Relaxed surfaces of PrRh2Zn9 (I41/amd)

Miller indices refer to the conventional cell with roughly a = 10.6 Å, c = 7.0 Å. A slab's termination, or an adsorbate's site, needn't be the most stable one. Unless it was free, the lattice is the bulk crystal's, which may come from another functional.

A (210) slab (8 Pr, 16 Rh and 72 Zn atoms), relaxed in RPBE:
96
Lattice="7.0449 0 0 0 23.8873 0 0 0 25.1149" pbc="T T F"
Rh 3.742 0.376 8.114
Zn 0.501 7.269 8.139
Zn 3.01 19.305 8.274
Zn 1.254 4.824 8.636
Zn 5.747 22.73 8.595
Zn 3.159 6.844 8.707
Zn 4.899 10.784 8.672
Zn 2.225 16.829 8.686
Zn 0.367 18.863 8.795
Zn 5.661 5.539 8.932
Zn 0.403 9.769 8.948
Zn 2.283 11.779 9.048
Zn 4.851 17.558 8.99
Zn 3.192 21.82 9.005
Zn 2.537 2.411 9.1
Zn 1.342 23.809 9.086
Pr 5.912 2.236 9.208
Rh 5.394 8.154 9.182
Zn 0.97 14.435 9.164
Pr 4.444 14.351 9.285
Rh 5.197 20.147 9.285
Zn 3.063 9.228 9.79
Zn 0.463 21.245 9.921
Rh 3.48 4.675 10.048
Zn 6.729 12.196 10.006
Rh 7.011 16.663 10.044
Zn 3.946 0.177 10.572
Zn 1.19 3.776 11.062
Zn 4.09 11.793 11.143
Zn 2.28 15.816 11.141
Zn 5.808 9.755 11.175
Rh 1.866 13.142 11.321
Zn 6.556 23.616 11.264
Zn 4.363 7.136 11.362
Pr 0.772 7.194 11.426
Zn 1.342 10.55 11.392
Zn 4.798 21.646 11.351
Rh 1.64 1.172 11.458
Zn 5.65 4.603 11.473
Zn 6.639 14.454 11.538
Zn 6.179 19.09 11.473
Zn 3.851 2.574 11.648
Zn 4.882 16.592 11.563
Pr 2.744 19.16 11.586
Zn 2.159 22.439 11.562
Zn 6.487 2.132 12.471
Rh 3.543 9.611 12.455
Zn 3.996 14.099 12.483
Zn 2.964 5.034 12.643
Zn 0.474 16.955 12.632
Rh 0.02 21.442 12.66
Zn 0.328 4.592 13.467
Pr 6.267 11.893 13.529
Zn 2.128 2.563 13.642
Zn 5.681 8.614 13.553
Zn 2.657 11.963 13.641
Zn 1.36 14.461 13.552
Zn 3.116 16.6 13.577
Rh 5.162 5.994 13.657
Zn 4.864 20.503 13.723
Pr 4.294 23.86 13.689
Zn 0.841 0.03 13.753
Zn 1.276 9.407 13.764
Rh 5.389 17.911 13.794
Zn 3.034 7.437 13.851
Zn 2.285 21.299 13.94
Zn 5.803 15.237 13.974
Zn 0.568 19.261 13.972
Zn 4.713 3.39 14.053
Zn 0.424 6.989 14.542
Rh 7.002 2.492 15.067
Rh 3.489 14.39 15.071
Zn 3.207 18.858 15.109
Zn 3.985 9.809 15.194
Zn 6.585 21.826 15.325
Rh 1.674 10.906 15.83
Pr 0.922 16.702 15.829
Pr 2.389 4.93 15.907
Rh 1.871 22.9 15.932
Zn 6.06 4.755 16.014
Zn 4.864 7.244 16.029
Zn 4.493 16.619 15.951
Zn 6.715 9.234 16.11
Zn 1.329 13.496 16.125
Zn 5.806 19.275 16.067
Zn 2.138 1.627 16.183
Zn 3.926 21.285 16.167
Zn 3.89 12.19 16.32
Zn 6.682 0.322 16.408
Zn 5.748 14.224 16.429
Zn 1.376 20.27 16.443
Zn 4.777 2.343 16.479
Zn 2.224 8.323 16.52
Zn 6.533 11.749 16.841
Rh 0.22 6.79 17.001
Zn 4.023 23.784 16.976

A (210) slab with O added as an adsorbate (1 O, 8 Pr, 16 Rh and 72 Zn atoms), relaxed in RPBE with the first 63 atoms held:
97
Lattice="7.0449 0 0 0 23.8873 0 0 0 25.1149" pbc="T T F"
Rh 3.742 0.376 6.864
Zn 0.501 7.269 6.889
Zn 3.01 19.305 7.024
Zn 5.747 22.73 7.345
Zn 1.254 4.824 7.386
Zn 4.899 10.784 7.422
Zn 2.225 16.829 7.436
Zn 3.159 6.844 7.457
Zn 0.367 18.863 7.545
Zn 5.661 5.539 7.682
Zn 0.403 9.769 7.698
Zn 4.851 17.558 7.74
Zn 2.283 11.779 7.798
Zn 3.192 21.82 7.755
Zn 1.342 23.809 7.836
Zn 2.537 2.411 7.85
Rh 5.394 8.154 7.932
Zn 0.97 14.435 7.914
Pr 5.912 2.236 7.958
Pr 4.444 14.351 8.035
Rh 5.197 20.147 8.035
Zn 3.063 9.228 8.54
Zn 0.463 21.245 8.671
Rh 3.48 4.675 8.798
Zn 6.729 12.196 8.756
Rh 7.011 16.663 8.794
Zn 3.946 0.177 9.322
Zn 1.19 3.776 9.812
Zn 5.808 9.755 9.925
Zn 4.09 11.793 9.893
Zn 2.28 15.816 9.891
Zn 6.556 23.616 10.014
Zn 4.363 7.136 10.112
Zn 1.342 10.55 10.142
Rh 1.866 13.142 10.071
Zn 4.798 21.646 10.101
Rh 1.64 1.172 10.208
Zn 5.65 4.603 10.223
Pr 0.772 7.194 10.176
Zn 6.179 19.09 10.223
Zn 6.639 14.454 10.288
Zn 4.882 16.592 10.313
Pr 2.744 19.16 10.336
Zn 2.159 22.439 10.312
Zn 3.851 2.574 10.398
Zn 6.487 2.132 11.221
Rh 3.543 9.611 11.205
Zn 3.996 14.099 11.233
Zn 2.964 5.034 11.393
Zn 0.474 16.955 11.382
Rh 0.02 21.442 11.41
Zn 0.328 4.592 12.217
Zn 5.681 8.614 12.303
Pr 6.267 11.893 12.279
Zn 1.36 14.461 12.302
Zn 3.116 16.6 12.327
Zn 2.128 2.563 12.392
Rh 5.162 5.994 12.407
Zn 2.657 11.963 12.391
Pr 4.294 23.86 12.439
Zn 0.841 0.03 12.503
Rh 5.389 17.911 12.544
Zn 4.864 20.503 12.473
Zn 1.286 9.415 12.519
Zn 3.04 7.443 12.597
Zn 5.793 15.242 12.735
Zn 0.576 19.253 12.71
Zn 2.285 21.301 12.691
Zn 4.715 3.388 12.802
Zn 0.429 6.983 13.275
Rh 7.002 2.488 13.818
Rh 3.515 14.363 13.815
Zn 3.203 18.899 13.834
Zn 4.009 9.837 13.961
Zn 6.582 21.836 14.064
Rh 1.682 10.97 14.579
Zn 4.365 16.656 14.643
Pr 2.397 4.954 14.655
Pr 0.918 16.643 14.729
Rh 1.862 22.916 14.684
Zn 6.066 4.761 14.758
Zn 4.89 7.258 14.767
Zn 6.767 9.209 14.798
Zn 5.814 19.292 14.791
Zn 2.137 1.652 14.943
Zn 3.934 21.32 14.907
Zn 3.918 12.178 15.112
Zn 6.674 0.326 15.169
Zn 4.78 2.354 15.236
Zn 1.472 13.482 15.156
Zn 1.382 20.301 15.191
Zn 2.236 8.364 15.253
Zn 5.537 14.272 15.375
Zn 6.488 11.664 15.534
Rh 0.255 6.785 15.741
Zn 4.004 23.807 15.738
O 0.261 14.899 15.953

A (210) slab with O added as an adsorbate (1 O, 8 Pr, 16 Rh and 72 Zn atoms), relaxed in RPBE with the first 63 atoms held:
97
Lattice="7.0449 0 0 0 23.8873 0 0 0 25.1149" pbc="T T F"
Rh 3.742 0.376 6.864
Zn 0.501 7.269 6.889
Zn 3.01 19.305 7.024
Zn 5.747 22.73 7.345
Zn 1.254 4.824 7.386
Zn 4.899 10.784 7.422
Zn 2.225 16.829 7.436
Zn 3.159 6.844 7.457
Zn 0.367 18.863 7.545
Zn 5.661 5.539 7.682
Zn 0.403 9.769 7.698
Zn 4.851 17.558 7.74
Zn 2.283 11.779 7.798
Zn 3.192 21.82 7.755
Zn 1.342 23.809 7.836
Zn 2.537 2.411 7.85
Rh 5.394 8.154 7.932
Zn 0.97 14.435 7.914
Pr 5.912 2.236 7.958
Pr 4.444 14.351 8.035
Rh 5.197 20.147 8.035
Zn 3.063 9.228 8.54
Zn 0.463 21.245 8.671
Rh 3.48 4.675 8.798
Zn 6.729 12.196 8.756
Rh 7.011 16.663 8.794
Zn 3.946 0.177 9.322
Zn 1.19 3.776 9.812
Zn 5.808 9.755 9.925
Zn 4.09 11.793 9.893
Zn 2.28 15.816 9.891
Zn 6.556 23.616 10.014
Zn 4.363 7.136 10.112
Zn 1.342 10.55 10.142
Rh 1.866 13.142 10.071
Zn 4.798 21.646 10.101
Rh 1.64 1.172 10.208
Zn 5.65 4.603 10.223
Pr 0.772 7.194 10.176
Zn 6.179 19.09 10.223
Zn 6.639 14.454 10.288
Zn 4.882 16.592 10.313
Pr 2.744 19.16 10.336
Zn 2.159 22.439 10.312
Zn 3.851 2.574 10.398
Zn 6.487 2.132 11.221
Rh 3.543 9.611 11.205
Zn 3.996 14.099 11.233
Zn 2.964 5.034 11.393
Zn 0.474 16.955 11.382
Rh 0.02 21.442 11.41
Zn 0.328 4.592 12.217
Zn 5.681 8.614 12.303
Pr 6.267 11.893 12.279
Zn 1.36 14.461 12.302
Zn 3.116 16.6 12.327
Zn 2.128 2.563 12.392
Rh 5.162 5.994 12.407
Zn 2.657 11.963 12.391
Pr 4.294 23.86 12.439
Zn 0.841 0.03 12.503
Rh 5.389 17.911 12.544
Zn 4.864 20.503 12.473
Zn 1.278 9.408 12.518
Zn 3.032 7.432 12.6
Zn 5.801 15.246 12.732
Zn 0.546 19.272 12.652
Zn 2.269 21.284 12.732
Zn 4.708 3.391 12.799
Zn 0.422 6.987 13.291
Zn 3.17 18.869 13.727
Rh 6.989 2.48 13.814
Rh 3.484 14.319 13.798
Zn 3.981 9.805 13.943
Zn 6.597 21.849 14.011
Rh 1.673 10.924 14.58
Zn 4.377 16.568 14.647
Pr 2.388 4.918 14.655
Rh 1.847 22.85 14.724
Zn 6.057 4.75 14.761
Zn 4.866 7.242 14.779
Pr 0.788 16.909 14.76
Zn 2.119 1.588 14.909
Zn 6.713 9.241 14.855
Zn 1.299 13.528 14.869
Zn 5.572 19.247 14.915
Zn 3.942 21.31 14.918
Zn 3.889 12.163 15.121
Zn 6.684 0.317 15.209
Zn 4.771 2.332 15.221
Zn 5.724 14.208 15.177
Zn 2.212 8.332 15.262
Zn 1.414 20.369 15.452
Zn 6.539 11.748 15.616
Rh 0.221 6.785 15.748
Zn 3.992 23.804 15.743
O 0.239 18.82 15.86

A (210) slab with CO added as an adsorbate (1 C, 1 O, 8 Pr, 16 Rh and 72 Zn atoms), relaxed in RPBE with the first 63 atoms held:
98
Lattice="7.0449 0 0 0 23.8873 0 0 0 25.1149" pbc="T T F"
Rh 3.742 0.376 6.864
Zn 0.501 7.269 6.889
Zn 3.01 19.305 7.024
Zn 5.747 22.73 7.345
Zn 1.254 4.824 7.386
Zn 4.899 10.784 7.422
Zn 2.225 16.829 7.436
Zn 3.159 6.844 7.457
Zn 0.367 18.863 7.545
Zn 5.661 5.539 7.682
Zn 0.403 9.769 7.698
Zn 4.851 17.558 7.74
Zn 2.283 11.779 7.798
Zn 3.192 21.82 7.755
Zn 1.342 23.809 7.836
Zn 2.537 2.411 7.85
Rh 5.394 8.154 7.932
Zn 0.97 14.435 7.914
Pr 5.912 2.236 7.958
Pr 4.444 14.351 8.035
Rh 5.197 20.147 8.035
Zn 3.063 9.228 8.54
Zn 0.463 21.245 8.671
Rh 3.48 4.675 8.798
Zn 6.729 12.196 8.756
Rh 7.011 16.663 8.794
Zn 3.946 0.177 9.322
Zn 1.19 3.776 9.812
Zn 5.808 9.755 9.925
Zn 4.09 11.793 9.893
Zn 2.28 15.816 9.891
Zn 6.556 23.616 10.014
Zn 4.363 7.136 10.112
Zn 1.342 10.55 10.142
Rh 1.866 13.142 10.071
Zn 4.798 21.646 10.101
Rh 1.64 1.172 10.208
Zn 5.65 4.603 10.223
Pr 0.772 7.194 10.176
Zn 6.179 19.09 10.223
Zn 6.639 14.454 10.288
Zn 4.882 16.592 10.313
Pr 2.744 19.16 10.336
Zn 2.159 22.439 10.312
Zn 3.851 2.574 10.398
Zn 6.487 2.132 11.221
Rh 3.543 9.611 11.205
Zn 3.996 14.099 11.233
Zn 2.964 5.034 11.393
Zn 0.474 16.955 11.382
Rh 0.02 21.442 11.41
Zn 0.328 4.592 12.217
Zn 5.681 8.614 12.303
Pr 6.267 11.893 12.279
Zn 1.36 14.461 12.302
Zn 3.116 16.6 12.327
Zn 2.128 2.563 12.392
Rh 5.162 5.994 12.407
Zn 2.657 11.963 12.391
Pr 4.294 23.86 12.439
Zn 0.841 0.03 12.503
Rh 5.389 17.911 12.544
Zn 4.864 20.503 12.473
Zn 1.274 9.411 12.511
Zn 3.03 7.434 12.622
Zn 5.8 15.239 12.728
Zn 0.569 19.259 12.717
Zn 2.285 21.297 12.688
Zn 4.713 3.388 12.799
Zn 0.412 7.006 13.291
Rh 6.999 2.469 13.807
Rh 3.481 14.378 13.825
Zn 3.2 18.855 13.847
Zn 3.991 9.809 13.956
Zn 6.575 21.816 14.076
Rh 1.675 10.914 14.572
Pr 0.925 16.7 14.583
Pr 2.398 4.924 14.679
Zn 4.482 16.613 14.695
Rh 1.854 22.891 14.683
Zn 6.062 4.734 14.764
Zn 4.899 7.257 14.794
Zn 5.806 19.264 14.816
Zn 2.131 1.622 14.927
Zn 6.748 9.192 14.867
Zn 1.316 13.493 14.886
Zn 3.923 21.288 14.91
Zn 3.884 12.185 15.088
Zn 6.669 0.31 15.167
Zn 4.778 2.324 15.216
Zn 5.746 14.214 15.172
Zn 1.373 20.267 15.197
Zn 2.229 8.318 15.268
Zn 6.512 11.712 15.563
Zn 4.001 23.781 15.73
Rh 0.273 6.704 15.872
C 0.677 5.837 17.483
O 0.922 5.318 18.502

A (110) slab (4 Pr, 8 Rh and 36 Zn atoms), relaxed in RPBE with the first 20 atoms held:
48
Lattice="7.0449 0 0 0 15.1077 0 0 0 23.1138" pbc="T T F"
Zn 0.464 1.25 10.262
Zn 4.82 2.527 10.262
Zn 3.986 8.804 10.262
Zn 1.297 10.081 10.262
Zn 3.059 0.593 10.919
Zn 2.225 3.183 10.919
Zn 6.581 8.147 10.919
Zn 5.748 10.737 10.919
Zn 0.881 5.665 11.557
Pr 4.403 5.665 11.557
Pr 0.881 13.219 11.557
Zn 4.403 13.219 11.557
Zn 5.748 0.593 12.195
Zn 6.581 3.183 12.195
Zn 2.225 8.147 12.195
Zn 3.059 10.737 12.195
Zn 1.297 1.25 12.852
Zn 3.986 2.527 12.852
Zn 4.82 8.804 12.852
Zn 0.464 10.081 12.852
Zn 2.642 9.442 8.015
Pr 6.164 9.442 8.087
Zn 3.956 7.029 8.245
Zn 1.328 11.856 8.245
Zn 4.793 4.523 8.558
Zn 0.49 14.362 8.558
Zn 6.648 6.368 8.741
Zn 5.681 12.516 8.741
Zn 2.155 5.056 9.024
Zn 3.129 13.828 9.024
Rh 1.712 7.539 9.578
Rh 3.572 11.346 9.578
Rh 6.956 4 9.822
Rh 5.372 14.884 9.822
Rh 6.956 7.33 13.292
Rh 5.372 11.554 13.292
Rh 1.712 3.792 13.536
Rh 3.572 15.093 13.536
Zn 2.155 6.274 14.09
Zn 3.129 12.61 14.09
Zn 6.648 4.963 14.373
Zn 5.681 13.922 14.373
Zn 4.793 6.808 14.556
Zn 0.49 12.077 14.556
Zn 3.956 4.302 14.869
Zn 1.328 14.583 14.869
Pr 6.164 1.888 15.026
Zn 2.642 1.888 15.099

A (110) slab with O added as an adsorbate (1 O, 4 Pr, 8 Rh and 36 Zn atoms), relaxed in RPBE with the first 26 atoms held:
49
Lattice="7.0449 0 0 0 15.1077 0 0 0 23.1138" pbc="T T F"
Zn 2.642 9.442 6.765
Pr 6.164 9.442 6.837
Zn 3.956 7.029 6.995
Zn 1.328 11.856 6.995
Zn 4.793 4.523 7.308
Zn 0.49 14.362 7.308
Zn 6.648 6.368 7.491
Zn 5.681 12.516 7.491
Zn 2.155 5.056 7.774
Zn 3.129 13.828 7.774
Rh 1.712 7.539 8.328
Rh 3.572 11.346 8.328
Rh 6.956 4 8.572
Rh 5.372 14.884 8.572
Zn 0.464 1.25 9.012
Zn 4.82 2.527 9.012
Zn 3.986 8.804 9.012
Zn 1.297 10.081 9.012
Zn 3.059 0.593 9.669
Zn 2.225 3.183 9.669
Zn 6.581 8.147 9.669
Zn 5.748 10.737 9.669
Zn 0.881 5.665 10.307
Pr 4.403 5.665 10.307
Pr 0.881 13.219 10.307
Zn 4.403 13.219 10.307
Zn 2.182 8.132 10.946
Zn 3.094 10.728 10.928
Zn 5.773 0.531 11.013
Zn 6.573 3.266 11.012
Zn 1.303 1.19 11.512
Zn 3.971 2.561 11.569
Zn 4.905 8.975 11.733
Zn 0.402 9.898 11.817
Rh 5.405 11.581 12.043
Rh 6.901 7.258 12.064
Rh 1.698 3.772 12.321
Rh 3.597 15.078 12.297
Zn 2.126 6.291 12.856
Zn 3.163 12.576 12.857
Zn 4.693 6.893 13.232
Zn 5.705 13.919 13.181
Zn 0.526 12.054 13.293
Zn 6.767 5.081 13.434
Zn 1.361 14.517 13.613
Zn 3.74 4.341 13.724
Zn 2.535 1.805 13.783
Pr 6.214 2.001 13.852
O 5.476 3.971 14.572

A (110) slab with O added as an adsorbate (1 O, 4 Pr, 8 Rh and 36 Zn atoms), relaxed in RPBE with the first 26 atoms held:
49
Lattice="7.0449 0 0 0 15.1077 0 0 0 23.1138" pbc="T T F"
Zn 2.642 9.442 6.765
Pr 6.164 9.442 6.837
Zn 3.956 7.029 6.995
Zn 1.328 11.856 6.995
Zn 4.793 4.523 7.308
Zn 0.49 14.362 7.308
Zn 6.648 6.368 7.491
Zn 5.681 12.516 7.491
Zn 2.155 5.056 7.774
Zn 3.129 13.828 7.774
Rh 1.712 7.539 8.328
Rh 3.572 11.346 8.328
Rh 6.956 4 8.572
Rh 5.372 14.884 8.572
Zn 0.464 1.25 9.012
Zn 4.82 2.527 9.012
Zn 3.986 8.804 9.012
Zn 1.297 10.081 9.012
Zn 3.059 0.593 9.669
Zn 2.225 3.183 9.669
Zn 6.581 8.147 9.669
Zn 5.748 10.737 9.669
Zn 0.881 5.665 10.307
Pr 4.403 5.665 10.307
Pr 0.881 13.219 10.307
Zn 4.403 13.219 10.307
Zn 2.157 8.143 10.913
Zn 3.063 10.725 10.945
Zn 5.782 0.578 11.007
Zn 6.554 3.233 11.018
Zn 1.324 1.243 11.522
Zn 3.958 2.56 11.585
Zn 4.848 8.911 11.794
Zn 0.388 9.914 11.808
Rh 6.911 7.295 12.053
Rh 5.35 11.514 12.051
Rh 1.719 3.838 12.243
Rh 3.556 15.1 12.223
Zn 3.133 12.59 12.846
Zn 2.117 6.325 12.88
Zn 5.615 13.867 13.029
Zn 6.618 4.943 13.152
Zn 0.467 12.047 13.279
Zn 4.767 6.804 13.353
Zn 3.907 4.324 13.62
Zn 1.378 14.486 13.551
Zn 2.604 1.918 13.879
Pr 6.236 1.857 13.902
O 1.025 0.945 14.752

A (110) slab with CO added as an adsorbate (1 C, 1 O, 4 Pr, 8 Rh and 36 Zn atoms), relaxed in RPBE with the first 26 atoms held:
50
Lattice="7.0449 0 0 0 15.1077 0 0 0 23.1138" pbc="T T F"
Zn 2.642 9.442 6.765
Pr 6.164 9.442 6.837
Zn 3.956 7.029 6.995
Zn 1.328 11.856 6.995
Zn 4.793 4.523 7.308
Zn 0.49 14.362 7.308
Zn 6.648 6.368 7.491
Zn 5.681 12.516 7.491
Zn 2.155 5.056 7.774
Zn 3.129 13.828 7.774
Rh 1.712 7.539 8.328
Rh 3.572 11.346 8.328
Rh 6.956 4 8.572
Rh 5.372 14.884 8.572
Zn 0.464 1.25 9.012
Zn 4.82 2.527 9.012
Zn 3.986 8.804 9.012
Zn 1.297 10.081 9.012
Zn 3.059 0.593 9.669
Zn 2.225 3.183 9.669
Zn 6.581 8.147 9.669
Zn 5.748 10.737 9.669
Zn 0.881 5.665 10.307
Pr 4.403 5.665 10.307
Pr 0.881 13.219 10.307
Zn 4.403 13.219 10.307
Zn 2.174 8.133 10.925
Zn 3.081 10.733 10.888
Zn 5.751 0.548 10.982
Zn 6.558 3.246 10.999
Zn 1.301 1.237 11.545
Zn 3.961 2.603 11.549
Zn 4.822 8.82 11.69
Zn 0.383 9.917 11.731
Rh 6.927 7.274 12.056
Rh 3.572 0.041 12.283
Rh 1.687 3.801 12.293
Rh 5.279 11.388 12.345
Zn 3.052 12.691 12.738
Zn 2.145 6.276 12.853
Zn 5.659 13.92 13.104
Zn 6.633 4.939 13.215
Zn 0.523 12.114 13.217
Zn 4.764 6.751 13.317
Zn 1.305 14.615 13.591
Zn 3.92 4.278 13.668
Zn 2.609 1.896 13.84
Pr 6.124 1.868 13.771
C 4.872 10.792 14.069
O 4.634 10.405 15.146

A (110) slab (4 Pr, 8 Rh and 36 Zn atoms), relaxed in RPBE with the first 26 atoms held:
48
Lattice="7.0449 0 0 0 15.1077 0 0 0 23.1138" pbc="T T F"
Zn 2.642 9.442 6.765
Pr 6.164 9.442 6.837
Zn 3.956 7.029 6.995
Zn 1.328 11.856 6.995
Zn 4.793 4.523 7.308
Zn 0.49 14.362 7.308
Zn 6.648 6.368 7.491
Zn 5.681 12.516 7.491
Zn 2.155 5.056 7.774
Zn 3.129 13.828 7.774
Rh 1.712 7.539 8.328
Rh 3.572 11.346 8.328
Rh 6.956 4 8.572
Rh 5.372 14.884 8.572
Zn 0.464 1.25 9.012
Zn 4.82 2.527 9.012
Zn 3.986 8.804 9.012
Zn 1.297 10.081 9.012
Zn 3.059 0.593 9.669
Zn 2.225 3.183 9.669
Zn 6.581 8.147 9.669
Zn 5.748 10.737 9.669
Zn 0.881 5.665 10.307
Pr 4.403 5.665 10.307
Pr 0.881 13.219 10.307
Zn 4.403 13.219 10.307
Zn 2.174 8.149 10.933
Zn 3.103 10.736 10.935
Zn 5.76 0.542 10.992
Zn 6.571 3.236 10.995
Zn 3.967 2.57 11.548
Zn 1.318 1.211 11.552
Zn 4.875 8.945 11.8
Zn 0.395 9.928 11.806
Rh 6.921 7.3 12.055
Rh 5.4 11.577 12.053
Rh 1.702 3.795 12.291
Rh 3.59 15.097 12.298
Zn 2.125 6.284 12.86
Zn 3.155 12.606 12.855
Zn 6.636 4.958 13.188
Zn 5.695 13.919 13.183
Zn 4.759 6.799 13.304
Zn 0.523 12.08 13.293
Zn 3.943 4.303 13.614
Zn 1.341 14.583 13.609
Zn 2.641 1.89 13.824
Pr 6.153 1.882 13.769

A (211) slab (6 Pr, 12 Rh and 54 Zn atoms), relaxed in r2SCAN+rVV10 with the first 28 atoms held:
72
Lattice="8.1069 0 0 3.7488 11.872 0 0 0 27.5468" pbc="T T F"
Zn 2.936 9.03 11.627
Zn 6.807 2.187 11.707
Zn 2.745 0.267 11.789
Zn 2.423 4.674 12.073
Pr 7.955 9.344 12.669
Zn 4.866 10.43 12.73
Zn 10.547 11.416 12.708
Rh 0.726 1.051 13.15
Rh 4.78 1.051 13.15
Rh 2.601 6.987 13.15
Zn 5.024 7.84 13.078
Zn 8.284 6.133 13.222
Zn 2.761 2.557 13.592
Zn 8.442 3.543 13.57
Pr 5.354 4.629 13.631
Zn 10.885 9.299 14.227
Zn 6.815 1.834 14.511
Zn 6.502 11.787 14.592
Zn 2.265 4.943 14.673
Zn 6.652 7.326 14.96
Zn 9.253 11.268 14.979
Rh 5.201 9.429 15.073
Zn 9.257 7.59 15.168
Zn 3.751 11.532 15.187
Zn 4.389 2.043 15.474
Zn 7.946 5.153 15.636
Zn 3.901 7.072 15.554
Zn 7.625 9.559 15.92
Zn 5.881 4.162 7.901
Zn 9.388 7.326 7.988
Zn 7.756 5.616 8.84
Zn 5.343 6.763 8.796
Pr 2.795 4.525 8.999
Zn 7.919 2.985 9.096
Zn 3.174 1.259 9.323
Rh 5.537 2.228 9.412
Rh 3.157 7.947 9.371
Rh 7.553 8.079 9.519
Zn 9.473 9.697 9.627
Zn 7.015 10.561 9.667
Pr 3.907 11.663 9.9
Zn 5.646 4.489 10.466
Zn 5.316 8.85 10.469
Zn 5.192 0.103 10.725
Zn 9.407 6.87 10.867
Zn 1.404 2.442 11.054
Rh 8.072 4.55 11.196
Zn 4.059 6.423 11.156
Zn 4.04 2.709 11.358
Zn 6.637 6.669 11.388
Pr 1.312 2.326 16.44
Zn 6.31 3.423 16.517
Zn 3.878 4.382 16.514
Zn 6.504 0.835 16.849
Rh 3.968 0.041 16.973
Rh 5.927 5.926 16.992
Rh 9.978 5.998 17.048
Zn 5.294 10.86 17.224
Pr 10.554 9.458 17.352
Zn 5.574 8.378 17.496
Zn 7.992 7.411 17.673
Zn 4.188 2.321 18.264
Zn 8.002 4.723 18.272
Zn 3.89 6.596 18.336
Zn 7.565 9.887 18.501
Rh 6.751 2.431 18.794
Zn 2.573 4.35 18.793
Zn 8.062 0.235 18.869
Zn 2.495 0.52 18.967
Zn 5.35 4.484 18.993
Zn 5.462 0.164 19.069
Zn 0.991 2.559 19.54

A (210) slab (10 Pr, 20 Rh and 90 Zn atoms), relaxed in r2SCAN+rVV10 with the first 34 atoms held:
120
Lattice="6.8635 0 0 0 23.226 0 0 0 27.173" pbc="T T F"
Zn 1.257 10.255 11.487
Zn 2.175 21.868 11.487
Zn 6.405 2.099 12.229
Zn 3.891 13.712 12.229
Rh 3.432 9.29 12.425
Rh 0 20.903 12.425
Zn 2.973 4.869 12.622
Zn 0.459 16.482 12.622
Zn 2.175 2.494 13.413
Zn 0.459 4.472 13.415
Zn 5.607 8.326 13.363
Zn 1.257 14.107 13.413
Zn 2.973 16.085 13.415
Zn 4.689 19.939 13.363
Zn 0.858 0 13.587
Pr 4.29 0 13.587
Rh 5.148 5.807 13.587
Zn 2.574 11.613 13.587
Pr 6.006 11.613 13.587
Rh 5.148 17.42 13.587
Zn 4.689 3.287 13.81
Zn 2.973 7.141 13.758
Zn 1.257 9.119 13.76
Zn 5.607 14.9 13.81
Zn 0.459 18.754 13.758
Zn 2.175 20.732 13.76
Zn 0.459 6.744 14.551
Zn 2.973 18.357 14.551
Rh 0 2.323 14.748
Rh 3.432 13.936 14.748
Zn 3.891 9.514 14.944
Zn 6.405 21.127 14.944
Zn 2.175 1.358 15.686
Zn 1.257 12.971 15.686
Rh 3.663 0.442 8.06
Zn 0.472 7.135 8.224
Zn 2.977 18.805 8.252
Zn 5.608 22.144 8.565
Zn 1.264 4.754 8.653
Zn 3.028 6.73 8.692
Zn 2.175 16.391 8.715
Zn 4.737 10.467 8.779
Zn 0.426 18.385 8.762
Zn 5.588 5.431 8.899
Zn 3.138 21.26 8.947
Pr 5.852 2.242 9.045
Zn 4.719 17.109 8.953
Zn 1.352 23.169 9.011
Zn 2.507 2.428 9.086
Zn 0.352 9.513 9.06
Zn 2.14 11.431 9.106
Rh 5.188 7.93 9.244
Pr 4.29 13.932 9.171
Zn 0.933 14.056 9.199
Rh 5.136 19.628 9.198
Zn 0.556 20.747 9.739
Zn 2.896 9.014 9.771
Rh 3.474 4.66 9.998
Rh 6.821 16.281 10.016
Zn 6.5 11.861 10.051
Zn 3.923 0.231 10.46
Zn 1.254 3.723 11.019
Zn 3.918 11.424 11.106
Zn 2.165 15.361 11.085
Zn 6.436 23.005 11.061
Zn 5.643 9.517 11.166
Zn 4.675 21.105 11.158
Rh 1.674 1.147 11.304
Rh 1.755 12.751 11.291
Zn 6.008 18.548 11.348
Zn 5.609 4.5 11.392
Zn 4.261 6.916 11.377
Pr 0.842 6.984 11.359
Zn 6.419 14.088 11.447
Zn 4.696 16.121 11.415
Pr 2.571 18.626 11.353
Zn 3.831 2.559 11.478
Zn 6.419 9.138 15.726
Zn 3.831 20.667 15.695
Pr 2.571 4.6 15.82
Zn 6.008 4.678 15.825
Zn 4.696 7.105 15.758
Pr 0.842 16.242 15.814
Zn 4.261 16.31 15.796
Zn 5.609 18.726 15.781
Rh 1.755 10.475 15.882
Rh 1.674 22.079 15.869
Zn 4.675 2.121 16.015
Zn 5.643 13.709 16.007
Zn 6.436 0.221 16.112
Zn 2.165 7.865 16.088
Zn 3.918 11.802 16.067
Zn 1.254 19.503 16.154
Zn 3.923 22.995 16.713
Zn 6.5 11.365 17.122
Rh 6.821 6.945 17.157
Rh 3.474 18.566 17.175
Zn 0.556 2.479 17.434
Zn 2.896 14.212 17.402
Rh 5.188 15.296 17.929
Rh 5.136 3.598 17.975
Zn 0.933 9.17 17.974
Pr 4.29 9.294 18.002
Zn 2.14 11.795 18.067
Zn 0.352 13.713 18.113
Zn 2.507 20.798 18.087
Pr 5.852 20.984 18.128
Zn 1.352 0.057 18.162
Zn 3.138 1.966 18.226
Zn 4.719 6.117 18.22
Zn 5.588 17.795 18.274
Zn 0.426 4.841 18.411
Zn 4.737 12.759 18.394
Zn 2.175 6.835 18.458
Zn 3.028 16.496 18.481
Zn 1.264 18.472 18.52
Zn 5.608 1.082 18.608
Zn 2.977 4.421 18.921
Zn 0.472 16.091 18.949
Rh 3.663 22.784 19.113
